Relaxed structures from a DFT study of these cases:
- an In vacancy with added 3 H near the interface of amorphous Al2O3 on bixbyite In2O3(001)
- an In vacancy near the interface of amorphous Al2O3 on bixbyite In2O3(001)

They can include metastable forms and reference structures, such as a clean host or a free molecule. Learned potentials proposed many of the starting structures, and made any amorphous part.

A periodic cell (Al44H3In47O138, charge +1, net moment 1 μB), relaxed in r2SCAN:
232
Lattice="10.1571 0 0 0 10.1571 0 0 0 26.5713" pbc="T T T"
O 6.693 4.112 0.059
O 2.113 4.524 0.153
O 3.903 9.338 0.318
In 0.186 4.937 1.006
In 2.635 7.713 0.97
In 0.219 9.786 1.07
In 7.957 2.703 1.168
In 2.757 2.759 1.182
In 5.313 5.402 1.177
In 7.63 7.709 1.181
In 5.268 0.49 1.295
O 9.332 1.218 2.079
O 1.22 6.401 2.116
O 6.338 9.068 2.142
O 4.268 3.965 2.182
O 4.008 6.744 2.308
O 1.732 9.128 2.409
O 3.676 1.296 2.542
O 8.824 4.145 2.476
O 6.773 6.281 2.5
O 9.101 8.631 2.471
O 6.539 1.71 2.59
O 1.415 3.616 2.595
In 7.86 0.104 3.345
In 2.697 5.209 3.309
In 10.036 2.676 3.684
In 0.513 7.732 3.664
In 5.537 7.711 3.677
In 4.962 2.652 3.755
In 2.691 0.124 3.999
In 7.826 5.21 4.047
O 4.032 8.693 4.748
O 1.393 1.693 4.814
O 6.489 3.655 4.817
O 9.135 6.795 4.798
O 6.821 9.165 4.848
O 8.795 1.259 4.865
O 3.714 4.124 4.866
O 1.764 6.339 4.858
O 9.246 4.021 5.246
O 6.364 6.417 5.233
O 1.281 9.095 5.207
O 4.146 1.309 5.257
In 0.198 0.483 6.239
In 2.745 2.695 6.2
In 7.819 2.686 6.224
In 5.276 4.882 6.248
In 0.191 5.575 6.232
In 2.701 7.756 6.226
In 7.802 7.77 6.219
In 5.268 9.95 6.213
O 1.334 4.041 7.14
O 6.391 1.348 7.178
O 4.138 6.421 7.197
O 9.228 9.11 7.194
O 3.678 9.195 7.538
O 1.788 1.255 7.555
O 4.091 3.643 7.625
O 6.865 4.12 7.588
O 8.767 6.355 7.559
O 1.369 6.805 7.649
O 6.447 8.733 7.62
O 9.175 1.746 7.664
In 7.793 0.139 8.405
In 2.729 5.232 8.449
In 0.7 2.714 8.765
In 5.594 2.707 8.787
In 9.982 7.735 8.822
In 4.888 7.791 8.751
H 8.566 2.888 8.921
In 2.724 0.165 9.115
In 7.793 5.328 9.144
O 8.976 3.458 9.606
O 6.836 1.294 9.933
O 4.051 1.743 9.946
O 1.867 4.027 9.898
O 6.42 6.854 9.865
O 1.361 8.756 9.898
O 3.668 6.401 9.979
O 8.757 9.227 9.957
O 6.412 4.085 10.335
O 4.129 9.162 10.313
O 1.291 1.336 10.368
O 9.2 6.42 10.404
In 5.204 0.548 11.338
In 7.783 2.697 11.302
In 5.261 5.627 11.304
In 7.763 7.796 11.304
In 2.723 7.859 11.292
In 0.139 10.016 11.314
In 2.656 2.736 11.366
H 0.508 6.217 11.603
H 9.213 4.778 11.971
O 4.175 4.06 12.21
O 6.299 9.148 12.236
O 1.173 6.49 12.284
O 9.209 1.443 12.395
O 6.44 1.825 12.645
O 8.738 4.193 12.588
O 6.796 6.387 12.64
O 3.977 6.889 12.717
O 9.11 8.82 12.674
O 1.693 9.196 12.684
O 3.65 1.315 12.851
O 1.567 3.56 12.996
In 7.689 0.165 13.441
In 2.717 5.261 13.396
In 4.918 2.785 13.829
In 0.401 7.788 13.841
In 10.076 2.769 13.928
In 5.487 7.8 13.929
In 7.866 5.381 14.214
In 2.547 0.12 14.284
O 4.064 4.5 14.889
O 8.919 7.042 14.906
O 6.942 9.029 14.889
O 6.723 3.632 15.019
O 4.138 9.108 15.019
O 1.054 1.419 15.14
O 8.669 1.17 15.206
O 5.773 1.339 15.201
O 2.037 6.313 15.206
O 9.363 4.21 15.318
O 6.161 6.273 15.296
O 1.107 8.938 15.475
Al 7.249 2.069 15.774
Al 7.936 8.111 15.944
Al 4.754 0.232 16.074
Al 10.109 0.206 16.123
Al 5.844 4.762 16.116
O 3.331 1.243 16.332
Al 3.067 5.002 16.306
O 1.633 3.921 16.423
Al 1.675 7.387 16.646
Al 0.068 4.813 16.731
Al 1.88 2.127 16.782
O 9.09 9.083 16.919
O 4.586 4.106 17.189
O 0.152 6.533 17.243
O 7.374 4.897 17.318
O 7.002 7.68 17.371
O 7.303 2.119 17.544
O 5.612 10.014 17.532
O 0.57 1.122 17.569
O 3.009 6.292 17.566
O 1.386 8.574 18.008
O 9.746 3.99 18.342
Al 9.79 8.118 18.333
Al 7.957 3.558 18.377
Al 7.377 6.308 18.35
O 2.364 2.828 18.537
Al 5.825 8.466 18.481
Al 4.092 3.229 18.608
Al 6.508 0.892 18.703
O 4.144 8.246 18.956
O 5.872 6.502 19.224
Al 0.679 0.714 19.298
Al 3.779 6.432 19.281
Al 2.527 8.761 19.305
O 4.972 1.848 19.395
O 8.699 6.936 19.413
Al 1.027 3.596 19.469
O 6.779 9.445 19.59
O 9.685 9.51 19.633
O 6.879 3.963 19.704
O 4.14 4.591 19.721
O 2.378 0.286 19.791
O 7.67 1.469 20.035
O 2.162 7.243 20.117
O 0.221 2.188 20.221
Al 5.845 5.295 20.606
O 1.749 4.705 20.651
Al 8.181 9.875 20.657
Al 3.893 1.006 20.768
Al 6.455 2.58 20.895
O 4.349 6.355 21.206
Al 8.44 6.805 21.22
Al 1.49 6.306 21.441
O 3.05 2.419 21.539
Al 3.569 4.215 21.486
Al 9.254 2.297 21.643
O 5.519 1.207 21.721
O 7.16 5.752 21.747
O 5.388 3.928 21.781
O 7.85 8.405 21.79
O 3.691 9.486 21.766
O 9.931 6.151 21.952
O 9.1 0.558 22.05
O 7.737 3.023 22.068
Al 3.943 7.734 22.186
O 0.161 3.377 22.627
O 2.302 7.297 22.739
Al 1.858 2.788 22.919
O 1.441 0.911 22.971
Al 6.811 4.223 23.079
O 2.782 4.457 23.074
Al 2.895 10.125 23.198
Al 6.957 8.324 23.341
Al 10.103 0.043 23.405
Al 9.859 4.97 23.381
Al 5.692 1.158 23.454
O 5.207 7.826 23.485
O 0.048 8.531 23.948
O 6.885 10.027 24.003
O 4.086 0.863 24.132
O 6.163 2.699 24.129
O 8.3 4.7 24.127
O 5.9 5.335 24.253
O 0.836 5.801 24.496
O 7.856 7.323 24.456
Al 1.702 7.59 24.48
O 2.519 9.22 24.615
O 1.728 2.976 24.693
O 9.472 1.022 24.807
Al 2.455 4.761 24.939
Al 4.899 6.665 24.867
O 3.169 6.65 25.251
Al 7.89 0.382 25.396
Al 7.415 5.688 25.367
Al 9.382 7.75 25.392
Al 0.495 2.152 25.602
O 4.278 4.365 25.589
Al 3.233 0.354 25.745
Al 5.524 3.003 25.73
O 6.013 6.796 26.305
O 0.872 7.989 26.287
O 8.564 9.157 26.322
O 6.87 1.351 26.425
O 1.609 1.046 26.547
O 4.269 1.863 26.473
O 8.787 6.314 26.538
O 9.663 3.203 26.556

A periodic cell (Al44H3In47O138, charge +1, net moment 1 μB), relaxed in r2SCAN:
232
Lattice="10.1571 0 0 0 10.1571 0 0 0 26.5713" pbc="T T T"
O 6.689 4.107 0.06
O 2.111 4.527 0.154
O 3.898 9.344 0.32
In 0.179 4.939 0.995
In 2.632 7.713 0.959
In 0.212 9.785 1.059
In 7.952 2.7 1.161
In 2.748 2.761 1.177
In 5.301 5.398 1.168
In 7.619 7.707 1.169
In 5.264 0.495 1.288
O 9.326 1.218 2.076
O 1.214 6.398 2.112
O 6.329 9.068 2.133
O 4.253 3.972 2.194
O 3.998 6.744 2.305
O 1.723 9.127 2.402
O 3.667 1.299 2.541
O 8.816 4.143 2.474
O 6.761 6.281 2.488
O 9.089 8.633 2.46
O 6.527 1.713 2.59
O 1.408 3.612 2.597
In 7.847 0.102 3.332
In 2.684 5.208 3.306
In 0.497 7.728 3.647
In 10.021 2.677 3.676
In 5.52 7.716 3.661
In 4.945 2.65 3.754
In 2.671 0.133 3.988
In 7.813 5.214 4.035
O 4.014 8.705 4.734
O 1.373 1.703 4.825
O 6.469 3.663 4.809
O 9.117 6.797 4.771
O 6.799 9.173 4.838
O 8.772 1.263 4.853
O 3.689 4.121 4.886
O 1.745 6.331 4.861
O 6.343 6.42 5.213
O 1.259 9.1 5.191
O 4.122 1.318 5.262
O 9.237 4.016 5.251
In 0.167 0.477 6.222
In 2.725 2.694 6.214
In 7.785 2.683 6.21
In 5.257 4.893 6.239
In 0.162 5.579 6.225
In 2.682 7.776 6.206
In 7.776 7.777 6.199
In 5.247 9.952 6.208
O 6.353 1.361 7.177
O 1.312 4.046 7.225
O 4.131 6.451 7.165
O 9.197 9.115 7.178
O 8.733 6.353 7.5
O 3.651 9.207 7.532
O 1.762 1.258 7.559
O 9.137 1.738 7.641
O 6.823 4.121 7.575
O 1.343 6.82 7.627
O 6.418 8.737 7.613
O 4.037 3.671 7.67
In 7.752 0.142 8.406
In 2.724 5.293 8.392
In 0.625 2.67 8.741
In 5.568 2.722 8.805
In 4.851 7.813 8.769
In 9.95 7.758 8.807
H 8.504 2.919 8.924
In 2.703 0.155 9.127
In 7.736 5.363 9.106
O 8.961 3.473 9.587
O 6.81 1.318 9.93
O 6.367 6.872 9.867
O 1.333 8.785 9.876
O 8.739 9.265 9.947
O 4.009 1.761 9.96
O 1.744 4.145 10.003
O 3.618 6.382 9.953
O 1.274 1.404 10.349
O 6.403 4.1 10.326
O 9.129 6.442 10.281
O 4.084 9.157 10.332
H 1.207 4.739 10.558
In 5.205 0.53 11.344
In 7.778 2.734 11.315
In 5.256 5.64 11.32
In 2.641 7.806 11.327
In 7.779 7.785 11.296
In 0.125 10.035 11.308
In 2.679 2.649 11.463
H 9.325 4.813 12.05
O 4.159 4.05 12.191
O 6.322 9.151 12.224
O 9.203 1.456 12.378
O 1.291 6.476 12.367
O 6.442 1.835 12.639
O 8.787 4.204 12.589
O 6.841 6.371 12.63
O 1.687 9.282 12.643
O 4.064 6.904 12.684
O 9.113 8.82 12.658
O 3.688 1.29 12.878
O 1.563 3.535 12.985
In 7.703 0.163 13.433
In 2.71 5.299 13.402
In 4.938 2.796 13.843
In 0.427 7.741 13.773
In 10.083 2.754 13.943
In 5.52 7.795 13.926
In 7.902 5.384 14.216
In 2.555 0.084 14.297
O 4.071 4.486 14.874
O 8.949 7.042 14.906
O 6.966 9.026 14.886
O 6.752 3.628 15.02
O 4.162 9.098 15.022
O 1.077 1.404 15.143
O 8.692 1.167 15.195
O 5.797 1.335 15.2
O 9.387 4.204 15.33
O 2.105 6.28 15.277
O 6.185 6.263 15.292
O 1.115 8.903 15.447
Al 7.272 2.063 15.774
Al 7.964 8.106 15.939
Al 4.777 0.227 16.072
Al 10.137 0.185 16.115
Al 5.879 4.758 16.121
O 3.353 1.232 16.34
Al 3.089 5.001 16.311
O 1.658 3.904 16.435
Al 0.101 4.807 16.737
Al 1.692 7.374 16.651
Al 1.901 2.116 16.784
O 9.11 9.079 16.924
O 4.614 4.096 17.182
O 7.396 4.892 17.323
O 0.168 6.527 17.257
O 7.022 7.675 17.367
O 7.33 2.112 17.545
O 5.634 10.009 17.532
O 0.59 1.109 17.567
O 3.029 6.268 17.609
O 1.409 8.573 18.001
O 9.769 3.985 18.349
Al 7.399 6.307 18.349
Al 9.812 8.111 18.332
Al 7.981 3.553 18.378
O 2.389 2.815 18.547
Al 5.846 8.46 18.479
Al 4.116 3.224 18.602
Al 6.532 0.885 18.701
O 4.168 8.242 18.969
O 5.898 6.497 19.231
Al 0.699 0.708 19.295
Al 3.798 6.424 19.29
Al 2.549 8.757 19.3
O 4.997 1.845 19.397
O 8.717 6.933 19.417
Al 1.051 3.589 19.47
O 6.802 9.439 19.586
O 9.708 9.502 19.636
O 6.902 3.953 19.708
O 4.167 4.579 19.725
O 2.399 0.281 19.79
O 7.693 1.463 20.04
O 2.176 7.252 20.13
O 0.242 2.18 20.223
Al 5.862 5.283 20.602
O 1.77 4.703 20.654
Al 8.201 9.866 20.654
Al 3.906 1.004 20.763
Al 6.467 2.57 20.893
O 4.359 6.343 21.209
Al 8.45 6.798 21.219
Al 1.5 6.304 21.439
O 3.063 2.414 21.544
Al 3.584 4.212 21.487
Al 9.262 2.288 21.633
O 5.529 1.199 21.721
O 5.403 3.92 21.784
O 7.172 5.743 21.753
O 7.86 8.397 21.791
O 3.702 9.482 21.77
O 9.941 6.145 21.953
O 9.112 0.55 22.051
O 7.747 3.011 22.074
Al 3.947 7.729 22.178
O 0.168 3.371 22.624
O 2.312 7.289 22.744
Al 1.866 2.786 22.917
O 1.449 0.91 22.976
Al 6.82 4.215 23.074
O 2.795 4.452 23.079
Al 2.903 10.123 23.197
Al 6.96 8.318 23.336
Al 10.112 0.039 23.405
Al 9.864 4.963 23.377
Al 5.697 1.154 23.453
O 5.211 7.818 23.482
O 0.052 8.525 23.946
O 6.887 10.02 24.001
O 4.092 0.86 24.136
O 6.167 2.694 24.131
O 8.305 4.695 24.128
O 5.903 5.328 24.251
O 0.838 5.797 24.497
O 7.857 7.317 24.455
Al 1.705 7.589 24.475
O 2.518 9.22 24.615
O 1.73 2.976 24.695
O 9.474 1.016 24.808
Al 2.455 4.76 24.938
Al 4.898 6.659 24.863
O 3.169 6.655 25.261
Al 7.891 0.377 25.391
Al 7.418 5.685 25.362
Al 9.383 7.744 25.387
Al 0.493 2.152 25.597
O 4.282 4.377 25.593
Al 3.23 0.355 25.742
Al 5.517 3.009 25.723
O 6.012 6.793 26.301
O 0.869 7.989 26.287
O 8.563 9.15 26.316
O 6.872 1.339 26.428
O 1.607 1.048 26.547
O 4.266 1.871 26.473
O 8.787 6.309 26.537
O 9.662 3.2 26.555

A periodic cell (Al44H3In47O138, charge +1, net moment 1 μB), relaxed in r2SCAN:
232
Lattice="10.1571 0 0 0 10.1571 0 0 0 26.5713" pbc="T T T"
O 6.699 4.117 0.056
O 2.121 4.533 0.152
O 3.903 9.351 0.317
In 0.187 4.946 0.994
In 2.636 7.726 0.963
In 0.216 9.798 1.058
In 7.958 2.712 1.161
In 2.756 2.77 1.177
In 5.306 5.405 1.164
In 7.626 7.717 1.167
In 5.266 0.504 1.288
O 9.33 1.231 2.074
O 1.218 6.41 2.107
O 6.335 9.079 2.124
O 4.259 3.981 2.194
O 4.002 6.752 2.3
O 1.726 9.142 2.4
O 3.67 1.31 2.54
O 8.821 4.156 2.47
O 6.765 6.292 2.479
O 9.093 8.65 2.453
O 6.529 1.725 2.584
O 1.41 3.623 2.59
In 7.852 0.12 3.33
In 2.687 5.218 3.303
In 0.5 7.744 3.643
In 10.024 2.693 3.676
In 5.52 7.731 3.652
In 4.947 2.66 3.759
In 2.669 0.151 3.992
In 7.814 5.227 4.031
O 4.014 8.722 4.723
O 1.375 1.725 4.829
O 6.474 3.675 4.803
O 9.116 6.813 4.753
O 6.797 9.192 4.826
O 8.773 1.284 4.854
O 3.678 4.129 4.887
O 1.746 6.343 4.854
O 9.246 4.033 5.246
O 6.339 6.438 5.199
O 1.257 9.12 5.187
O 4.115 1.335 5.267
In 0.166 0.503 6.225
In 2.715 2.709 6.235
In 7.801 2.711 6.228
In 5.249 4.909 6.221
In 0.167 5.594 6.218
In 2.683 7.792 6.195
In 7.774 7.799 6.183
In 5.251 9.973 6.2
O 6.359 1.379 7.168
O 4.127 6.464 7.152
O 9.193 9.139 7.162
O 1.291 4.061 7.266
O 6.814 4.146 7.543
O 8.728 6.366 7.462
O 3.648 9.228 7.515
O 1.734 1.292 7.573
O 1.348 6.836 7.616
O 6.422 8.764 7.602
O 9.133 1.763 7.654
O 4.041 3.685 7.668
In 7.762 0.179 8.411
In 2.725 5.298 8.386
In 4.856 7.831 8.743
In 0.523 2.695 8.764
In 5.601 2.729 8.783
In 9.944 7.78 8.771
In 2.694 0.176 9.101
In 7.724 5.355 9.052
O 9.141 3.72 9.845
O 6.369 6.87 9.826
O 6.823 1.335 9.938
O 4.035 1.748 9.921
O 3.621 6.403 9.931
O 1.333 8.805 9.852
O 8.736 9.262 9.931
O 1.792 4.184 10.073
O 9.135 6.453 10.214
O 6.395 4.102 10.288
O 4.082 9.171 10.308
O 1.272 1.436 10.353
H 9.537 4.395 10.433
H 1.383 4.857 10.65
In 5.224 0.518 11.315
In 7.771 2.758 11.338
In 5.264 5.642 11.274
In 2.649 7.823 11.291
In 7.788 7.751 11.267
In 0.124 10.011 11.293
In 2.732 2.648 11.381
O 4.131 4.069 12.157
O 6.317 9.122 12.2
O 9.171 1.342 12.347
O 1.33 6.431 12.326
O 6.402 1.791 12.629
O 6.821 6.367 12.602
O 4.089 6.937 12.648
O 9.117 8.747 12.634
O 1.681 9.239 12.631
O 8.683 3.997 12.746
O 3.63 1.32 12.875
O 1.58 3.411 13.138
In 7.694 0.108 13.399
In 2.784 5.388 13.38
In 0.412 7.681 13.747
H 2.112 3.005 13.842
In 4.964 2.771 13.852
In 5.541 7.772 13.921
In 9.837 2.714 13.963
In 7.9 5.313 14.138
In 2.531 0.053 14.284
O 3.809 4.266 14.805
O 8.941 6.975 14.896
O 6.991 8.975 14.874
O 4.147 9.068 15.015
O 1.052 1.435 15.11
O 6.707 3.575 15.093
O 8.663 1.126 15.199
O 5.781 1.268 15.2
O 6.104 6.159 15.252
O 2.143 6.307 15.262
O 9.329 4.163 15.437
O 1.087 8.901 15.418
Al 7.237 2.006 15.796
Al 8.004 8.075 15.931
Al 4.742 0.193 16.08
Al 10.135 0.178 16.101
Al 6.018 4.745 16.245
O 3.319 1.203 16.336
Al 3.081 4.978 16.292
O 1.632 3.915 16.476
Al 1.702 7.366 16.646
Al 1.882 2.121 16.773
Al 0.076 4.798 16.782
O 9.12 9.067 16.925
O 4.626 4.108 17.143
O 0.174 6.531 17.264
O 7.033 7.633 17.341
O 7.45 4.886 17.388
O 5.619 9.979 17.535
O 0.581 1.109 17.556
O 7.322 2.094 17.561
O 3.018 6.244 17.607
O 1.435 8.581 17.981
Al 9.842 8.117 18.335
Al 8.009 3.509 18.422
O 9.779 3.985 18.408
Al 7.456 6.319 18.384
O 2.404 2.806 18.548
Al 5.86 8.425 18.475
Al 4.129 3.225 18.579
Al 6.522 0.863 18.704
O 4.177 8.21 18.967
Al 0.716 0.711 19.287
Al 3.765 6.406 19.289
O 5.95 6.509 19.251
Al 2.565 8.757 19.291
O 4.997 1.837 19.382
O 8.759 6.951 19.437
Al 1.077 3.583 19.486
O 6.825 9.42 19.569
O 9.73 9.506 19.632
O 6.904 3.938 19.718
O 4.188 4.578 19.704
O 2.415 0.28 19.778
O 7.696 1.456 20.034
O 2.164 7.256 20.12
O 0.262 2.172 20.232
Al 5.875 5.282 20.598
Al 8.218 9.863 20.647
O 1.799 4.711 20.655
Al 3.909 1.01 20.755
Al 6.478 2.566 20.899
O 4.351 6.332 21.201
Al 8.464 6.803 21.234
Al 1.508 6.309 21.442
O 3.072 2.42 21.536
Al 3.597 4.22 21.484
Al 9.281 2.286 21.644
O 5.534 1.199 21.715
O 5.412 3.922 21.783
O 7.185 5.74 21.752
O 7.869 8.402 21.791
O 3.71 9.481 21.762
O 9.123 0.547 22.048
O 9.954 6.142 21.959
O 7.761 3.006 22.076
Al 3.958 7.728 22.172
O 0.186 3.375 22.624
O 2.321 7.293 22.739
Al 1.884 2.788 22.919
O 1.46 0.913 22.972
Al 6.832 4.217 23.073
O 2.812 4.451 23.081
Al 2.913 10.121 23.191
Al 6.968 8.325 23.336
Al 10.124 0.041 23.404
Al 5.702 1.158 23.449
Al 9.878 4.963 23.384
O 5.221 7.819 23.471
O 0.061 8.527 23.942
O 6.893 10.026 23.998
O 4.098 0.864 24.129
O 6.174 2.698 24.126
O 8.316 4.697 24.129
O 5.914 5.332 24.248
O 0.852 5.798 24.497
O 7.867 7.322 24.45
Al 1.715 7.59 24.476
O 2.528 9.223 24.611
O 1.742 2.978 24.696
O 9.483 1.023 24.801
Al 2.469 4.764 24.938
Al 4.909 6.662 24.857
O 3.181 6.656 25.252
Al 7.897 0.389 25.387
Al 7.426 5.689 25.362
Al 9.391 7.752 25.385
Al 0.501 2.159 25.596
O 4.293 4.378 25.593
Al 3.235 0.362 25.738
Al 5.532 3.009 25.724
O 6.021 6.8 26.295
O 0.878 7.994 26.281
O 8.57 9.161 26.31
O 6.877 1.355 26.42
O 1.612 1.052 26.543
O 4.271 1.876 26.468
O 8.795 6.318 26.533
O 9.669 3.208 26.55

A periodic cell (Al44H3In47O138), relaxed in r2SCAN:
232
Lattice="10.1571 0 0 0 10.1571 0 0 0 26.5713" pbc="T T T"
O 9.58 3.172 -0.001
O 6.556 4.002 0.133
O 1.953 4.521 0.199
O 3.869 9.404 0.334
In 2.646 7.711 0.93
In 0.09 4.929 1.037
In 7.877 2.656 1.149
In 7.594 7.704 1.148
In 0.206 9.785 1.081
In 2.707 2.79 1.185
In 5.304 5.384 1.192
In 5.266 0.519 1.259
O 9.307 1.2 2.107
O 1.178 6.405 2.134
O 6.305 9.056 2.137
O 4.196 3.993 2.217
O 3.99 6.752 2.304
O 1.716 9.12 2.417
O 3.643 1.308 2.53
O 8.756 4.113 2.483
O 6.761 6.285 2.509
O 9.066 8.613 2.477
O 6.495 1.691 2.631
O 1.369 3.604 2.642
In 7.824 0.085 3.334
In 2.644 5.215 3.295
In 4.902 2.643 3.749
In 9.982 2.655 3.676
In 0.484 7.732 3.661
In 5.51 7.712 3.655
In 2.657 0.129 3.983
In 7.784 5.193 4.047
O 4.008 8.69 4.75
O 1.348 1.685 4.823
O 6.437 3.643 4.805
O 9.108 6.781 4.826
O 8.75 1.238 4.876
O 3.641 4.113 4.881
O 1.738 6.339 4.873
O 6.792 9.153 4.858
O 6.325 6.411 5.237
O 1.254 9.095 5.221
O 4.091 1.304 5.27
O 9.198 4.01 5.259
In 0.171 0.497 6.245
In 2.673 2.687 6.221
In 7.78 2.658 6.218
In 5.198 4.868 6.201
In 0.167 5.561 6.22
In 2.684 7.757 6.217
In 7.762 7.754 6.216
In 5.229 9.938 6.197
O 6.345 1.321 7.176
O 1.27 4.046 7.173
O 4.116 6.417 7.21
O 9.2 9.102 7.183
O 6.764 4.082 7.508
O 1.714 1.287 7.594
O 4.037 3.63 7.628
O 8.749 6.356 7.616
O 1.362 6.801 7.645
O 6.427 8.721 7.629
O 3.653 9.194 7.55
O 9.126 1.726 7.672
In 7.778 0.136 8.399
In 2.711 5.213 8.453
In 10.012 7.782 8.749
In 5.545 2.66 8.751
In 0.496 2.782 8.815
In 4.887 7.784 8.751
In 7.68 5.194 9.013
In 2.692 0.196 9.106
O 9.062 3.787 9.819
O 6.818 1.254 9.925
O 1.833 4.046 9.909
O 6.496 6.808 9.853
O 1.369 8.76 9.907
O 8.745 9.134 9.945
O 4.019 1.738 9.956
O 3.692 6.404 9.985
O 6.322 4.039 10.285
H 9.636 5.466 10.329
O 4.14 9.171 10.307
O 1.24 1.355 10.37
O 9.473 6.431 10.47
In 7.844 2.705 11.183
In 5.206 0.568 11.332
In 5.268 5.601 11.299
In 7.731 7.8 11.315
In 2.76 7.877 11.306
In 0.142 9.996 11.31
In 2.618 2.745 11.356
H 0.567 6.314 11.658
O 4.156 4.057 12.213
H 9.415 4.537 12.153
O 6.291 9.152 12.242
O 9.211 1.401 12.376
O 1.242 6.517 12.352
O 6.477 1.863 12.593
O 6.839 6.36 12.623
O 8.732 4.107 12.688
O 4.017 6.88 12.722
O 9.114 8.778 12.655
O 1.709 9.216 12.69
O 3.665 1.328 12.854
O 1.52 3.578 12.988
In 7.69 0.185 13.421
In 2.735 5.245 13.418
In 4.962 2.79 13.807
In 0.425 7.809 13.862
In 5.509 7.792 13.94
In 10.063 2.729 13.96
In 7.901 5.373 14.24
In 2.58 0.131 14.287
O 4.08 4.472 14.893
O 8.95 7.039 14.92
O 6.986 9.019 14.87
O 6.748 3.623 15.035
O 4.169 9.108 15.019
O 8.702 1.17 15.202
O 5.819 1.317 15.169
O 1.086 1.417 15.155
O 2.09 6.311 15.228
O 6.178 6.251 15.287
O 9.386 4.2 15.36
O 1.145 8.942 15.486
Al 7.277 2.061 15.778
Al 7.973 8.121 15.949
Al 4.79 0.234 16.07
Al 10.152 0.203 16.138
Al 5.885 4.752 16.142
O 3.369 1.246 16.326
Al 3.104 4.993 16.32
O 1.667 3.918 16.436
Al 1.72 7.372 16.671
Al 1.92 2.128 16.801
Al 0.104 4.806 16.756
O 9.124 9.086 16.926
O 4.618 4.094 17.199
O 7.405 4.896 17.33
O 0.192 6.53 17.251
O 7.029 7.672 17.359
O 7.332 2.111 17.544
O 5.652 10.01 17.521
O 0.609 1.117 17.581
O 3.046 6.282 17.583
O 1.423 8.573 18.017
Al 9.828 8.12 18.347
Al 7.987 3.547 18.387
O 9.776 3.987 18.358
Al 7.415 6.313 18.358
O 2.4 2.825 18.545
Al 5.854 8.458 18.479
Al 4.128 3.227 18.63
Al 6.532 0.886 18.713
O 4.173 8.248 18.947
O 5.906 6.5 19.219
Al 0.708 0.708 19.315
Al 3.811 6.434 19.307
Al 2.563 8.762 19.323
O 4.993 1.828 19.397
O 8.739 6.953 19.406
Al 1.063 3.594 19.487
O 6.807 9.437 19.583
O 9.71 9.508 19.639
O 6.894 3.935 19.698
O 4.178 4.591 19.733
O 2.406 0.285 19.803
O 7.69 1.459 20.039
O 2.195 7.244 20.121
O 0.247 2.183 20.219
O 1.79 4.716 20.641
Al 5.887 5.292 20.61
Al 8.197 9.868 20.674
Al 3.931 1.004 20.791
Al 6.488 2.575 20.917
O 4.388 6.37 21.204
Al 8.49 6.823 21.225
O 3.084 2.425 21.542
Al 3.612 4.212 21.506
Al 1.55 6.308 21.46
O 5.55 1.214 21.744
Al 9.299 2.289 21.656
O 7.246 5.721 21.686
O 5.43 3.931 21.785
O 7.842 8.401 21.797
O 3.727 9.486 21.778
O 9.988 6.174 21.945
O 9.135 0.548 22.047
O 7.774 2.994 22.087
Al 3.998 7.729 22.235
O 0.206 3.394 22.592
O 2.349 7.306 22.755
Al 1.887 2.803 22.934
O 1.461 0.932 22.951
Al 6.896 4.225 23.09
O 2.79 4.471 23.076
Al 2.914 10.142 23.198
Al 10.136 0.045 23.412
Al 9.932 4.985 23.369
Al 6.92 8.298 23.361
Al 5.71 1.174 23.491
O 5.201 7.759 23.54
O 0.097 8.535 23.937
O 6.883 10.017 24
O 4.085 0.903 24.125
O 8.406 4.686 24.129
O 6.152 2.723 24.165
O 6.095 5.393 24.152
O 7.94 7.368 24.428
O 0.866 5.84 24.497
Al 1.737 7.633 24.489
O 2.502 9.282 24.623
O 1.697 2.998 24.704
O 9.473 1.01 24.799
Al 4.842 6.36 24.916
Al 2.414 4.781 25.038
Al 7.478 5.783 25.255
O 3.132 6.759 25.349
Al 7.907 0.325 25.4
Al 9.44 7.753 25.395
Al 0.456 2.173 25.619
Al 5.323 3.213 25.64
O 4.207 4.588 25.559
Al 3.213 0.41 25.751
O 6.047 6.733 26.288
O 0.877 8.027 26.303
O 8.603 9.119 26.323
O 4.228 1.946 26.439
O 6.917 1.161 26.523
O 8.795 6.313 26.523
O 1.578 1.077 26.561
